Relaxed structures from a DFT study of an N dangling bond (backed by three Ga) near the interface of SiO2 on GaN(1-100)

They can include metastable forms and reference structures, such as a clean host or a free molecule. Learned potentials proposed many of the starting structures, and made any amorphous part.

A reaction's end (Ga80H5N80O70Si35, net moment 1 μB), relaxed in r2SCAN:
270
Lattice="12.7344 0 0 0 10.3688 0 -0.7418 0.9081 25.2844" pbc="T T T"
N 10.905 4.703 0.419
Ga 10.917 2.73 0.6
N 4.584 4.84 0.636
Ga 1.403 8.043 0.616
N 1.474 10.034 0.607
Ga 1.415 2.795 0.693
N 7.723 4.61 0.703
N 1.407 4.747 0.679
Ga 10.944 7.936 0.657
Ga 7.75 8.016 0.7
N 10.863 9.89 0.652
Ga 4.604 2.883 0.81
Ga 4.561 8.06 0.813
N 4.633 10.014 0.835
N 7.709 9.986 0.91
Ga 7.744 2.699 0.953
Ga 12.531 0.237 1.503
Ga 12.493 5.423 1.476
N 12.522 2.187 1.58
Ga 9.349 5.362 1.551
Ga 2.978 5.48 1.603
N 9.353 7.311 1.633
N 12.559 7.375 1.595
Ga 9.359 0.211 1.731
Ga 2.997 0.281 1.7
N 2.993 2.232 1.691
N 9.417 2.155 1.732
Ga 6.181 5.426 1.66
N 2.931 7.421 1.682
N 6.171 7.369 1.692
Ga 6.159 0.266 1.846
N 6.123 2.205 1.841
Ga 12.521 2.821 3.421
N 2.981 4.808 3.442
N 9.358 4.772 3.424
N 12.514 4.784 3.355
Ga 12.541 8.005 3.432
N 12.538 9.969 3.381
Ga 9.383 2.82 3.528
Ga 2.977 2.853 3.511
N 6.163 4.8 3.501
Ga 2.951 8.023 3.511
Ga 6.169 7.997 3.531
Ga 9.361 7.968 3.472
N 9.361 9.926 3.533
N 2.976 9.98 3.508
Ga 6.159 2.851 3.616
N 6.159 9.947 3.619
Ga 1.361 5.426 4.346
Ga 1.362 0.247 4.379
Ga 10.973 0.22 4.388
N 1.366 2.203 4.386
N 10.972 2.177 4.418
Ga 4.557 5.441 4.409
Ga 7.779 5.42 4.398
Ga 10.955 5.417 4.353
N 1.365 7.378 4.421
N 4.55 7.386 4.433
N 7.773 7.364 4.428
N 10.967 7.366 4.396
Ga 4.55 0.246 4.466
Ga 7.78 0.225 4.462
N 4.547 2.2 4.466
N 7.786 2.184 4.455
Ga 1.371 2.832 6.225
Ga 10.95 2.826 6.244
N 1.372 4.788 6.199
N 4.567 4.792 6.247
N 7.771 4.782 6.239
N 10.946 4.782 6.206
Ga 10.964 8.005 6.241
N 1.376 9.97 6.221
N 10.96 9.959 6.231
Ga 4.561 2.839 6.282
Ga 7.776 2.828 6.279
Ga 1.379 8.015 6.258
Ga 4.555 8.015 6.275
Ga 7.767 8.006 6.266
N 4.554 9.965 6.283
N 7.768 9.958 6.285
Ga 2.959 5.429 7.146
N -0.206 2.187 7.164
N 2.958 2.192 7.154
N 6.171 2.192 7.172
N 9.366 2.188 7.191
Ga -0.208 5.422 7.154
Ga 6.173 5.424 7.159
Ga 9.366 5.417 7.161
N -0.191 7.374 7.212
N 2.96 7.381 7.21
N 6.157 7.374 7.176
N 9.375 7.368 7.164
Ga -0.198 10.601 7.166
Ga 2.955 10.606 7.17
Ga 6.159 10.603 7.171
Ga 9.373 10.601 7.166
Ga -0.217 2.83 8.99
Ga 2.966 2.832 8.976
Ga 6.174 2.835 9.001
Ga 9.351 2.829 9.03
N -0.213 4.787 8.998
N 2.961 4.79 8.979
N 6.178 4.788 9
N 9.361 4.779 9.004
Ga 6.151 8.011 9.015
Ga 9.379 8.011 8.995
N -0.198 9.959 8.999
N 2.962 9.965 8.999
N 6.153 9.961 8.993
N 9.362 9.966 8.998
Ga -0.172 8.011 9.065
Ga 2.963 8.02 9.066
N 1.376 2.171 9.869
N 4.572 2.179 9.872
Ga 1.377 5.449 9.917
Ga 4.565 5.435 9.883
Ga 7.776 5.401 9.943
N 7.773 7.353 9.868
Ga 1.386 10.575 9.946
Ga 4.557 10.588 9.917
Ga 7.746 10.618 9.884
Ga 10.954 10.603 9.919
N 7.749 2.205 9.96
N 10.941 2.194 9.95
Ga 10.938 5.407 9.959
N 4.557 7.385 9.989
N 10.961 7.361 9.959
N 1.408 7.393 10.089
Ga 1.383 2.863 11.646
Ga 4.558 2.84 11.671
N 1.367 4.826 11.727
N 4.568 4.797 11.687
Ga 7.781 8.028 11.654
N 10.955 9.947 11.735
N 4.538 9.953 11.737
N 7.729 9.973 11.683
Ga 7.72 2.828 11.822
Ga 10.948 2.842 11.787
N 7.794 4.77 11.804
N 10.914 4.789 11.811
Ga 10.965 7.998 11.782
N 1.392 9.926 11.77
Ga 4.581 8.018 11.855
Ga 1.418 8.006 12.026
N 2.957 2.22 12.528
N -0.157 2.14 12.622
N 6.257 7.328 12.62
Ga 9.332 10.577 12.604
N 6.096 2.134 12.728
N 9.344 2.142 12.653
Ga 2.99 5.407 12.663
Ga 6.154 5.372 12.661
N 9.328 7.415 12.66
Ga -0.196 10.539 12.705
Ga 6.141 10.54 12.675
Ga 2.967 10.608 12.73
Ga -0.208 5.362 12.761
Ga 9.349 5.433 12.818
N -0.236 7.315 12.918
N 3.107 7.362 13.12
H 9.372 2.417 13.638
Si 2.9 2.857 14.172
O 2.89 4.444 14.166
O 5.998 4.403 14.192
O 6.101 9.532 14.2
O 9.171 9.769 14.202
H 2.892 10.274 14.206
Si 0.041 2.753 14.254
Si 5.764 2.83 14.334
O -0.185 4.335 14.266
Si 6.38 7.959 14.267
Si 9.226 8.173 14.268
O -0.219 9.609 14.282
Si 12.159 8.068 14.525
O 9.473 5.024 14.594
O 1.513 2.292 14.792
O 4.28 2.348 14.83
Si 3.639 7.472 14.902
O 7.838 7.592 14.903
O 5.219 7.071 14.96
O 10.613 7.744 14.954
O 11.653 1.916 15.062
O 6.683 2.14 15.433
O 3.691 8.91 15.696
O 0.177 7.373 15.766
O 2.861 6.439 15.865
Si 9.367 4.706 16.168
O 7.907 4.128 16.519
Si 11.376 2.289 16.607
O 10.393 3.538 16.614
Si 7.279 2.691 16.826
O 8.26 1.47 17.143
O 0.047 2.715 17.268
O 9.619 5.878 17.251
Si 3.906 9.165 17.301
O 10.789 1.03 17.429
Si 0.107 7.587 17.385
Si 2.795 6.414 17.498
O 0.412 9.167 17.574
O 2.808 10.299 17.672
O 1.252 6.588 17.953
O 3.64 7.71 17.984
O 5.301 9.63 18.009
O 6.301 2.939 18.07
Si 9.367 1.074 18.207
O 3.43 5.096 18.18
O 11.488 7.297 18.197
Si 1.444 9.989 18.492
Si 10.126 6.54 18.63
Si 0.436 2.505 18.821
O 9.037 10.022 18.819
O 0.816 0.965 19.083
O 1.646 3.468 19.138
O 8.945 7.509 19.15
O 9.406 2.239 19.335
O 4.154 2.792 19.383
Si 3.113 4.015 19.357
Si 5.742 2.553 19.526
Si 5.638 9.844 19.61
O 1.83 8.999 19.685
O 11.945 2.939 19.758
O 6.055 1.015 19.859
O 10.446 5.597 19.934
Si 8.56 8.897 19.856
O 6.945 8.975 20.06
Si 10.594 2.391 20.431
O 4.314 9.55 20.522
O 6.385 3.428 20.737
O 3.154 4.654 20.832
Si 2.917 8.765 20.836
O 3.3 7.217 20.9
O 10.896 0.905 20.959
O 8.171 5.333 21.157
O 5.489 5.84 21.226
O 9.43 9.09 21.229
Si 9.772 5.079 21.325
O 10.092 3.495 21.492
Si 6.695 4.795 21.541
Si 3.89 5.885 21.532
O 12.069 8.983 21.782
Si 10.722 9.906 21.801
O 2.074 9.141 22.154
O 10.357 5.767 22.708
Si 0.594 9.288 22.797
H 0.523 5.77 22.871
O 3.494 5.801 23.112
O 0.329 10.877 23.117
O 6.702 4.678 23.166
O 10.543 10.424 23.316
O 8.225 11.046 23.83
O 2.643 0.892 23.852
O 8.28 6.6 23.947
O 5.442 11.078 23.895
Si 9.887 6.466 24.104
O 5.641 6.822 24.137
O 0.557 8.433 24.164
Si 9.759 1.036 24.292
Si 1.108 1.29 24.267
Si 6.907 5.85 24.255
O 10.107 2.601 24.37
O 0.8 2.854 24.373
Si 4.049 6.628 24.374
O 10.447 7.928 24.372
Si 4.043 1.305 24.509
O 3.487 8.109 24.526
H 7.059 8.728 24.477
Si 6.875 1.174 24.552
O 4.089 2.901 24.551
O 6.97 2.748 24.671
H 0.695 5.985 24.991

A reaction's end (Ga80H5N80O70Si35, net moment 1 μB), relaxed in HSE06:
270
Lattice="12.7344 0 0 0 10.3688 0 -0.7418 0.9081 25.2844" pbc="T T T"
N 10.891 4.709 0.415
Ga 10.906 2.733 0.592
N 4.575 4.84 0.628
Ga 10.927 7.944 0.648
Ga 1.394 8.042 0.597
N 10.849 9.896 0.643
N 1.463 10.037 0.6
Ga 1.405 2.765 0.685
N 7.713 4.614 0.697
Ga 7.738 8.024 0.694
Ga 4.593 2.881 0.801
Ga 4.555 8.061 0.798
N 4.625 10.014 0.826
Ga 7.731 2.701 0.938
N 1.391 4.692 0.873
N 7.698 9.994 0.903
Ga 12.517 0.233 1.496
Ga 9.334 5.368 1.541
Ga 12.452 5.445 1.472
N 12.505 2.181 1.573
Ga 6.174 5.429 1.648
Ga 2.996 5.499 1.605
N 9.341 7.317 1.624
N 12.545 7.388 1.584
Ga 9.347 0.219 1.719
Ga 2.989 0.276 1.69
N 2.989 2.224 1.685
N 9.404 2.163 1.721
N 2.924 7.432 1.67
N 6.16 7.373 1.684
Ga 6.148 0.273 1.834
N 6.114 2.211 1.83
Ga 12.51 2.827 3.41
N 2.98 4.814 3.445
N 9.347 4.78 3.414
N 12.498 4.791 3.356
Ga 12.532 8.011 3.423
N 12.528 9.974 3.374
Ga 9.372 2.827 3.516
Ga 2.969 2.857 3.5
N 6.155 4.806 3.49
Ga 2.943 8.029 3.501
Ga 6.159 8.004 3.52
Ga 9.35 7.976 3.462
N 9.352 9.934 3.52
N 2.967 9.985 3.499
Ga 6.15 2.857 3.604
N 6.149 9.953 3.606
Ga 1.352 5.431 4.336
Ga 10.94 5.425 4.348
Ga 7.771 0.232 4.449
Ga 10.963 0.227 4.377
Ga 1.353 0.254 4.367
N 1.357 2.211 4.373
N 7.776 2.192 4.443
N 10.961 2.185 4.406
Ga 4.555 5.448 4.405
Ga 7.769 5.426 4.387
N 1.356 7.383 4.408
N 4.542 7.392 4.422
N 7.764 7.371 4.417
N 10.956 7.374 4.385
Ga 4.541 0.251 4.455
N 4.539 2.206 4.455
Ga 1.363 2.839 6.212
Ga 10.941 2.833 6.231
N 1.364 4.796 6.188
N 4.562 4.799 6.24
N 7.763 4.79 6.228
N 10.936 4.79 6.198
Ga 1.371 8.021 6.245
Ga 10.956 8.013 6.229
N 1.368 9.978 6.208
N 10.951 9.967 6.218
Ga 4.553 2.845 6.27
Ga 7.768 2.835 6.266
Ga 4.547 8.022 6.263
Ga 7.759 8.014 6.253
N 4.546 9.972 6.27
N 7.76 9.966 6.271
N 2.95 2.2 7.14
N 12.52 2.196 7.149
Ga 2.951 5.436 7.133
Ga 6.167 5.431 7.149
Ga 12.518 5.43 7.142
N 6.163 2.2 7.159
N 9.357 2.196 7.176
Ga 9.357 5.425 7.15
N -0.199 7.383 7.197
N 2.952 7.389 7.195
N 6.149 7.382 7.162
N 9.366 7.377 7.151
Ga -0.206 10.608 7.151
Ga 2.947 10.613 7.156
Ga 6.151 10.611 7.157
Ga 9.364 10.608 7.152
Ga -0.223 2.839 8.974
Ga 2.96 2.84 8.962
Ga 6.166 2.844 8.987
Ga 9.344 2.837 9.015
N -0.22 4.796 8.984
N 2.954 4.798 8.965
N 6.172 4.797 8.988
N 9.354 4.788 8.992
Ga -0.18 8.019 9.049
Ga 6.144 8.019 9
Ga 9.371 8.019 8.981
N -0.205 9.968 8.983
N 2.955 9.973 8.984
N 6.146 9.969 8.977
N 9.354 9.975 8.983
Ga 2.956 8.028 9.051
N 1.369 2.181 9.854
N 4.566 2.189 9.859
N 7.741 2.215 9.944
N 10.935 2.204 9.933
Ga 4.558 5.443 9.868
Ga 7.77 5.409 9.93
Ga 10.931 5.416 9.944
Ga 1.37 5.458 9.901
N 7.765 7.362 9.853
N 10.954 7.37 9.943
Ga 1.379 10.584 9.928
Ga 4.551 10.597 9.9
Ga 7.738 10.627 9.866
Ga 10.947 10.612 9.901
N 4.55 7.394 9.972
N 1.4 7.403 10.071
Ga 1.376 2.874 11.631
Ga 7.774 8.038 11.637
Ga 4.554 2.848 11.658
N 1.362 4.837 11.709
N 4.562 4.805 11.67
N 4.532 9.961 11.718
N 7.722 9.982 11.663
N 10.949 9.957 11.715
Ga 7.714 2.837 11.806
Ga 10.942 2.852 11.77
N 7.789 4.779 11.79
N 10.907 4.8 11.796
Ga 4.576 8.027 11.836
Ga 10.958 8.009 11.765
N 1.385 9.935 11.75
Ga 1.411 8.016 12.006
N 2.95 2.23 12.508
N 9.339 2.149 12.63
N -0.164 2.15 12.605
Ga 2.985 5.413 12.646
Ga 6.147 5.379 12.643
N 6.251 7.335 12.598
N 9.321 7.426 12.638
Ga 9.326 10.585 12.581
N 6.092 2.142 12.715
Ga -0.213 5.373 12.741
Ga -0.202 10.55 12.683
Ga 6.135 10.548 12.655
Ga 2.961 10.618 12.707
Ga 9.343 5.445 12.804
N -0.242 7.327 12.898
N 3.103 7.371 13.093
H 9.368 2.419 13.613
O 2.885 4.447 14.144
Si 0.04 2.766 14.235
Si 2.894 2.863 14.15
O -0.182 4.344 14.24
O 5.986 4.407 14.169
Si 6.374 7.968 14.243
Si 9.217 8.185 14.243
O 6.097 9.536 14.174
O 9.16 9.777 14.176
H 2.885 10.283 14.189
Si 5.754 2.839 14.32
O -0.229 9.618 14.255
Si 12.148 8.082 14.502
O 9.465 5.052 14.583
O 1.508 2.302 14.769
O 4.271 2.353 14.805
O 5.212 7.079 14.93
Si 3.637 7.485 14.873
O 7.83 7.605 14.877
O 10.605 7.762 14.925
O 11.653 1.94 15.049
O 6.661 2.161 15.436
O 0.16 7.395 15.748
O 3.696 8.918 15.671
O 2.85 6.455 15.828
Si 9.358 4.729 16.153
O 7.898 4.149 16.492
Si 11.369 2.317 16.59
O 10.385 3.562 16.588
Si 7.268 2.721 16.818
O 8.249 1.503 17.138
O 9.6 5.889 17.248
O 0.034 2.738 17.26
Si 3.898 9.166 17.276
O 10.776 1.056 17.399
Si 0.096 7.594 17.367
Si 2.784 6.421 17.458
O 0.398 9.168 17.576
O 2.794 10.294 17.634
O 1.245 6.594 17.916
O 3.631 7.71 17.949
O 5.283 9.634 17.998
O 6.306 2.981 18.07
O 3.413 5.101 18.135
Si 9.364 1.1 18.188
O 11.482 7.292 18.177
Si 1.442 9.994 18.473
Si 10.115 6.557 18.619
Si 0.438 2.514 18.805
O 9.034 10.047 18.794
O 0.82 0.975 19.051
O 1.65 3.471 19.121
O 8.944 7.538 19.132
O 9.421 2.255 19.32
Si 3.107 4.041 19.33
O 4.157 2.829 19.373
Si 5.739 2.58 19.516
Si 5.629 9.866 19.592
O 1.847 9.015 19.666
O 6.041 1.037 19.826
O 11.957 2.945 19.755
Si 8.556 8.926 19.832
O 10.43 5.624 19.928
O 6.943 9.007 20.036
Si 10.601 2.41 20.421
O 4.314 9.583 20.515
O 6.383 3.433 20.739
O 3.14 4.703 20.791
Si 2.92 8.796 20.831
O 3.325 7.258 20.921
O 10.892 0.93 20.959
O 8.164 5.337 21.147
O 5.487 5.841 21.216
O 9.422 9.122 21.204
Si 9.764 5.096 21.316
O 10.097 3.517 21.474
Si 6.692 4.802 21.536
Si 3.89 5.905 21.521
O 12.057 9.007 21.768
Si 10.712 9.928 21.788
O 2.06 9.178 22.131
H 0.33 5.611 22.428
H 0.715 4.977 22.494
O 10.331 5.779 22.703
Si 0.582 9.311 22.78
O 3.507 5.794 23.099
O 0.316 10.897 23.105
O 6.705 4.694 23.16
O 10.524 10.433 23.305
O 8.211 11.051 23.828
O 2.631 0.891 23.852
O 5.428 11.078 23.891
O 8.269 6.617 23.957
Si 9.875 6.474 24.101
O 5.631 6.828 24.143
O 0.549 8.464 24.144
Si 9.744 1.041 24.285
Si 1.099 1.288 24.261
Si 6.899 5.863 24.251
O 10.088 2.603 24.366
O 0.797 2.852 24.364
Si 4.039 6.625 24.364
O 10.439 7.929 24.374
Si 6.86 1.176 24.545
Si 4.032 1.305 24.503
O 4.074 2.897 24.546
O 3.477 8.101 24.521
H 7.04 8.742 24.464
O 6.948 2.748 24.659

A reaction's end (Ga80H5N80O70Si35, net moment 1 μB), relaxed in HSE06:
270
Lattice="12.7344 0 0 0 10.3688 0 -0.7418 0.9081 25.2844" pbc="T T T"
N 10.895 4.708 0.417
Ga 10.906 2.734 0.594
N 4.575 4.842 0.63
Ga 1.394 8.051 0.604
N 10.852 9.895 0.646
N 1.463 10.041 0.603
Ga 1.405 2.8 0.689
N 7.715 4.615 0.698
N 1.397 4.752 0.671
Ga 10.933 7.941 0.653
Ga 7.738 8.023 0.696
Ga 4.594 2.884 0.804
Ga 4.551 8.061 0.803
N 4.622 10.016 0.828
Ga 7.732 2.701 0.94
N 7.697 9.993 0.905
Ga 12.52 0.244 1.496
Ga 9.339 5.368 1.542
Ga 12.483 5.43 1.469
N 12.511 2.194 1.573
Ga 6.171 5.43 1.65
Ga 2.969 5.485 1.593
N 9.343 7.317 1.625
N 12.551 7.382 1.587
Ga 9.348 0.217 1.72
Ga 2.987 0.287 1.691
N 2.983 2.237 1.684
N 9.405 2.162 1.722
N 2.92 7.427 1.671
N 6.16 7.374 1.685
Ga 6.147 0.273 1.835
N 6.114 2.211 1.832
N 12.505 4.792 3.347
Ga 12.511 2.828 3.413
N 2.972 4.816 3.432
N 9.349 4.78 3.415
Ga 12.533 8.012 3.422
N 12.528 9.977 3.373
Ga 9.372 2.827 3.517
Ga 2.968 2.859 3.502
N 6.154 4.807 3.491
Ga 2.942 8.029 3.499
Ga 6.159 8.004 3.521
Ga 9.351 7.976 3.463
N 9.352 9.934 3.522
N 2.966 9.987 3.498
Ga 6.15 2.857 3.605
N 6.149 9.954 3.607
Ga 1.353 5.433 4.336
Ga 10.946 5.424 4.342
Ga 7.771 0.232 4.449
Ga 10.963 0.228 4.377
Ga 1.353 0.254 4.368
N 1.357 2.211 4.376
N 7.776 2.192 4.443
N 10.962 2.186 4.407
Ga 4.548 5.447 4.397
Ga 7.77 5.427 4.386
N 1.356 7.385 4.409
N 4.54 7.393 4.421
N 7.764 7.371 4.417
N 10.958 7.374 4.384
Ga 4.54 0.252 4.455
N 4.538 2.207 4.455
Ga 1.363 2.84 6.214
Ga 10.942 2.834 6.232
N 1.364 4.796 6.188
N 4.559 4.801 6.235
N 7.763 4.79 6.228
N 10.938 4.791 6.195
Ga 1.371 8.022 6.245
Ga 10.956 8.012 6.228
N 1.368 9.979 6.209
N 10.952 9.967 6.218
Ga 4.553 2.847 6.269
Ga 7.768 2.836 6.266
Ga 4.546 8.022 6.262
Ga 7.759 8.014 6.253
N 4.546 9.973 6.27
N 7.76 9.966 6.271
N 2.95 2.2 7.141
N 12.52 2.196 7.15
Ga 2.951 5.437 7.132
Ga 6.166 5.432 7.146
Ga 9.358 5.425 7.148
Ga 12.518 5.431 7.141
N 6.163 2.2 7.158
N 9.358 2.197 7.176
N -0.199 7.383 7.197
N 2.953 7.39 7.196
N 6.149 7.382 7.161
N 9.367 7.377 7.151
Ga -0.206 10.609 7.152
Ga 2.948 10.614 7.157
Ga 6.151 10.611 7.156
Ga 9.364 10.609 7.151
Ga -0.223 2.84 8.975
Ga 2.96 2.84 8.963
Ga 6.166 2.844 8.986
Ga 9.344 2.838 9.015
N -0.22 4.797 8.984
N 2.955 4.799 8.965
N 6.171 4.798 8.986
N 9.354 4.788 8.99
Ga -0.18 8.02 9.05
Ga 6.144 8.019 8.999
Ga 9.372 8.019 8.98
N -0.204 9.969 8.984
N 2.956 9.974 8.985
N 6.146 9.97 8.977
N 9.355 9.976 8.983
Ga 2.956 8.029 9.051
N 1.369 2.182 9.855
N 4.566 2.19 9.859
N 7.742 2.215 9.944
N 10.935 2.204 9.933
Ga 4.558 5.444 9.868
Ga 7.77 5.41 9.928
Ga 10.931 5.416 9.944
Ga 1.371 5.458 9.901
N 7.766 7.363 9.852
N 10.954 7.371 9.944
Ga 1.379 10.585 9.929
Ga 4.551 10.597 9.9
Ga 7.739 10.627 9.866
Ga 10.947 10.613 9.901
N 4.55 7.394 9.972
N 1.401 7.403 10.072
Ga 1.377 2.875 11.631
Ga 7.774 8.038 11.636
Ga 4.554 2.849 11.658
N 1.362 4.838 11.71
N 4.562 4.806 11.67
N 4.533 9.962 11.718
N 7.722 9.983 11.663
N 10.949 9.958 11.716
Ga 7.715 2.837 11.806
Ga 10.942 2.853 11.77
N 7.789 4.78 11.789
N 10.907 4.801 11.796
Ga 4.576 8.028 11.837
Ga 10.959 8.009 11.765
N 1.385 9.936 11.751
Ga 1.411 8.017 12.007
N 2.95 2.231 12.509
N 9.339 2.15 12.63
N -0.163 2.151 12.606
Ga 2.985 5.414 12.646
Ga 6.148 5.379 12.642
N 6.252 7.336 12.599
N 9.322 7.426 12.639
Ga 9.326 10.585 12.581
N 6.093 2.143 12.715
Ga -0.212 5.373 12.741
Ga 6.135 10.549 12.655
Ga -0.202 10.55 12.683
Ga 2.961 10.619 12.708
Ga 9.343 5.446 12.804
N -0.242 7.328 12.899
N 3.103 7.372 13.094
H 9.367 2.42 13.613
O 2.886 4.448 14.144
Si 0.04 2.767 14.235
Si 2.895 2.864 14.151
O -0.182 4.345 14.24
O 5.987 4.408 14.169
Si 6.375 7.969 14.243
Si 9.217 8.185 14.243
O 6.097 9.537 14.174
O 9.161 9.778 14.176
H 2.886 10.284 14.19
Si 5.755 2.84 14.32
O -0.228 9.619 14.256
Si 12.149 8.083 14.503
O 9.463 5.053 14.584
O 1.509 2.303 14.771
O 4.272 2.354 14.806
O 5.213 7.08 14.931
Si 3.638 7.486 14.874
O 7.83 7.607 14.877
O 10.605 7.762 14.926
O 11.654 1.94 15.05
O 6.663 2.163 15.436
O 3.696 8.918 15.673
O 2.851 6.456 15.83
O 0.159 7.397 15.75
Si 9.357 4.73 16.154
O 7.897 4.152 16.496
Si 11.368 2.317 16.59
O 10.383 3.562 16.588
Si 7.265 2.723 16.82
O 8.245 1.506 17.145
O 0.031 2.74 17.263
O 9.602 5.888 17.251
Si 3.899 9.166 17.279
O 10.774 1.056 17.399
Si 0.096 7.595 17.369
Si 2.785 6.421 17.46
O 0.4 9.168 17.58
O 2.795 10.295 17.637
O 1.245 6.594 17.918
O 3.631 7.711 17.952
O 5.283 9.633 18.001
O 6.299 2.984 18.069
O 3.415 5.102 18.139
Si 9.364 1.101 18.191
O 11.482 7.293 18.18
Si 1.444 9.994 18.476
Si 10.115 6.557 18.622
Si 0.438 2.515 18.807
O 9.035 10.047 18.795
O 0.82 0.976 19.052
O 1.65 3.472 19.12
O 8.944 7.538 19.134
O 9.424 2.253 19.325
Si 3.106 4.044 19.334
O 4.157 2.834 19.385
Si 5.74 2.582 19.518
Si 5.63 9.868 19.594
O 1.848 9.018 19.672
O 6.042 1.039 19.826
O 11.96 2.946 19.76
Si 8.558 8.927 19.834
O 10.432 5.625 19.932
O 6.944 9.008 20.039
Si 10.603 2.409 20.425
O 4.316 9.588 20.519
O 6.391 3.434 20.739
O 3.13 4.711 20.794
Si 2.923 8.8 20.836
O 3.33 7.262 20.925
O 10.897 0.929 20.963
O 8.166 5.339 21.153
O 5.485 5.835 21.223
O 9.425 9.122 21.205
Si 9.766 5.096 21.32
O 10.1 3.517 21.477
Si 6.694 4.8 21.541
Si 3.889 5.907 21.525
O 12.059 9.004 21.776
Si 10.714 9.927 21.792
O 2.061 9.177 22.137
H 0.533 5.437 22.371
O 10.34 5.774 22.709
Si 0.584 9.307 22.788
O 3.496 5.8 23.103
O 0.314 10.89 23.119
O 6.708 4.691 23.164
O 10.522 10.431 23.308
O 8.211 11.05 23.832
O 2.629 0.9 23.852
O 5.427 11.079 23.893
O 8.272 6.615 23.956
Si 9.877 6.471 24.106
O 5.633 6.824 24.137
O 0.556 8.447 24.15
Si 9.744 1.04 24.289
Si 1.097 1.297 24.266
Si 6.903 5.861 24.253
O 10.089 2.602 24.369
O 0.79 2.858 24.372
Si 4.043 6.625 24.368
O 10.443 7.926 24.376
Si 6.86 1.176 24.548
Si 4.031 1.308 24.505
O 4.076 2.9 24.549
O 3.48 8.102 24.523
H 7.039 8.74 24.466
O 6.949 2.747 24.662
H 0.686 5.991 24.989
